Relaxed structures from a DFT study of Si3Ge (P-4m2) with Sb on 2.08% of the Si sites (7.5×10²⁰ cm⁻³); ordered alloy, periodic array of neutral dopants, site beside 2 Si and 2 Ge, at the undoped r2SCAN lattice

They can include metastable forms, forms that only their symmetry keeps from distorting, and reference structures, such as a clean host or a free molecule. Many lattices were held, and may come from another functional.

A doped cell (16 Ge, 1 Sb and 47 Si atoms), relaxed in r2SCAN on the undoped crystal's lattice:
64
Lattice="0 0 -10.9852 7.7711 7.7711 5.4926 7.7711 -7.7711 -5.4926" pbc="T T T"
Si 5.826 -3.882 -12.386
Si 9.714 -3.718 -12.269
Ge 7.737 -3.873 -10.947
Si 7.771 -5.828 -9.568
Si 3.889 -1.945 -9.584
Si 7.763 -1.925 -9.564
Si 11.664 -1.925 -9.564
Si 7.789 1.943 -9.583
Si 11.639 1.943 -9.583
Si 5.818 -1.933 -8.239
Si 9.714 -1.937 -8.237
Sb 1.943 1.943 -8.239
Si 5.871 1.943 -8.224
Si 9.714 1.943 -8.235
Si 13.556 1.943 -8.224
Si 5.811 -3.878 -6.914
Si 9.714 -3.886 -6.909
Si 5.83 -0.003 -6.894
Si 9.714 0.001 -6.897
Si 13.597 -0.003 -6.894
Si 5.83 3.889 -6.894
Si 9.714 3.885 -6.897
Si 1.943 -0.167 -6.776
Ge 7.759 -3.851 -5.531
Ge 11.669 -3.851 -5.531
Ge 3.92 -0.013 -5.454
Ge 7.775 0.004 -5.493
Ge 11.653 0.004 -5.493
Ge 15.508 -0.013 -5.454
Ge 3.92 3.898 -5.454
Ge 7.775 3.882 -5.493
Ge 11.653 3.882 -5.493
Si 7.604 -5.828 -4.209
Si 3.893 -1.96 -4.071
Si 7.768 -1.941 -4.092
Si 11.66 -1.941 -4.092
Si 3.885 1.943 -4.076
Si 7.772 1.943 -4.088
Si 11.656 1.943 -4.088
Si 7.768 5.826 -4.092
Si 9.714 -1.9 -2.762
Si 9.714 5.785 -2.762
Si 5.838 -1.953 -2.746
Si 1.943 1.943 -2.746
Si 5.834 1.943 -2.748
Si 9.714 1.943 -2.75
Si 13.594 1.943 -2.748
Si 5.838 5.838 -2.746
Si 1.943 0 -1.417
Si 5.846 -0.008 -1.421
Si 9.714 0.018 -1.402
Si 13.582 -0.008 -1.421
Si 5.846 3.893 -1.421
Si 9.714 3.868 -1.402
Ge 3.898 -0.034 -0.038
Ge 7.772 0.001 0
Ge 11.655 0.001 0
Ge 7.772 3.884 0
Ge 11.655 3.884 0
Si 4.053 1.943 1.284
Si 7.763 5.811 1.421
Si 5.818 5.818 2.746
Si 9.714 5.823 2.748
Ge 7.759 7.737 5.454

A doped cell (16 Ge, 1 Sb and 47 Si atoms), relaxed in r2SCAN on the undoped crystal's lattice:
64
Lattice="0 0 -10.9852 7.7711 7.7711 5.4926 7.7711 -7.7711 -5.4926" pbc="T T T"
Sb 7.772 -5.827 -15.087
Si 5.815 -3.855 -12.356
Si 9.73 -3.856 -12.356
Ge 7.772 -7.764 -10.979
Ge 7.773 -3.885 -10.98
Si 7.772 -5.824 -9.583
Si 3.876 -1.929 -9.583
Si 7.772 -1.937 -9.586
Si 11.668 -1.929 -9.582
Si 3.931 1.945 -9.596
Si 7.772 1.946 -9.585
Si 11.613 1.945 -9.596
Si 5.83 -5.826 -8.253
Si 5.822 -1.924 -8.258
Si 9.723 -1.925 -8.258
Si 1.948 -1.94 -8.235
Si 13.597 -1.94 -8.235
Si 5.848 1.945 -8.236
Si 9.697 1.945 -8.236
Si 2.107 1.945 -8.126
Si 13.437 1.945 -8.126
Si 5.793 -3.872 -6.939
Si 9.751 -3.872 -6.939
Si 1.958 -0.025 -6.863
Si 5.831 0.002 -6.899
Si 9.713 0.002 -6.899
Si 13.586 -0.025 -6.863
Si 5.831 3.888 -6.9
Si 9.714 3.887 -6.9
Ge 7.772 -3.708 -5.621
Ge 3.884 -3.881 -5.498
Ge 3.905 -0.005 -5.478
Ge 7.772 0.019 -5.496
Ge 11.64 -0.005 -5.478
Ge 3.905 3.896 -5.477
Ge 7.772 3.869 -5.498
Ge 11.639 3.897 -5.478
Si 3.897 -1.951 -4.09
Si 11.647 -1.951 -4.09
Si 7.772 -1.899 -4.071
Si 3.893 1.946 -4.088
Si 7.772 1.945 -4.084
Si 11.651 1.946 -4.088
Si 7.772 5.787 -4.071
Si 1.944 1.945 -2.761
Si 5.826 -1.941 -2.743
Si 9.719 -1.941 -2.743
Si 5.83 1.945 -2.746
Si 9.714 1.945 -2.745
Si 1.98 -0.01 -1.446
Si 5.833 0.004 -1.407
Si 9.712 0.004 -1.406
Si 13.565 -0.01 -1.446
Si 5.833 3.886 -1.406
Si 9.712 3.886 -1.406
Ge 3.889 0.001 -0.006
Ge 7.772 0.004 -0.003
Ge 11.656 0.001 -0.006
Ge 3.889 3.89 -0.005
Ge 7.772 3.888 -0.002
Si 7.772 5.829 1.399
Si 5.822 5.814 2.726
Si 9.723 5.814 2.726
Ge 7.772 7.596 5.363
